Relaxed point defects in Ca2Pd4Zn3 (Cmce)

Each is one defect in a periodic cell, named by the atoms that it adds and removes. Nearby atoms may have rearranged, and its site needn't be the most stable one. Unless it was free, the lattice is the bulk crystal's, which may come from another functional.

One interstitial H atom (Ca8HPd16Zn12), relaxed in r2SCAN with the lattice free:
37
Lattice="-8.4697 7.6343 7.5064 -11.2967 -0.0019 -0.0022 -16.9436 0.0335 7.4677" pbc="T T T"
Zn -5.638 0.068 0.069
Ca -11.276 1.6 3.084
Ca -5.64 1.633 3.118
Pd -14.104 2.691 3.634
Pd -8.461 2.707 3.643
H -11.276 0.265 5.04
Pd -12.751 0.942 5.619
Pd -21.109 0.959 5.621
Pd -18.336 0.983 5.632
Pd -15.521 0.969 5.631
Zn -18.364 3.521 5.665
Zn -15.517 3.504 5.656
Zn -12.691 3.492 5.671
Zn -9.852 3.514 5.683
Ca -16.922 5.983 6.845
Ca -11.291 5.995 6.845
Pd -19.752 4.948 7.393
Pd -14.108 4.947 7.373
Zn -19.75 7.624 7.526
Pd -16.931 2.715 7.648
Pd -22.578 2.748 7.678
Ca -25.415 1.661 8.169
Ca -19.741 1.666 8.174
Zn -26.813 4.115 9.367
Zn -24.01 4.125 9.377
Zn -21.172 4.117 9.376
Zn -18.318 4.11 9.369
Pd -23.987 6.661 9.37
Pd -21.184 6.661 9.363
Pd -18.318 6.66 9.368
Pd -15.521 6.66 9.375
Zn -22.599 7.619 11.248
Zn -28.202 7.621 11.254
Pd -28.199 4.904 11.385
Pd -22.603 4.917 11.379
Ca -31.044 5.823 11.767
Ca -25.406 6.005 11.904
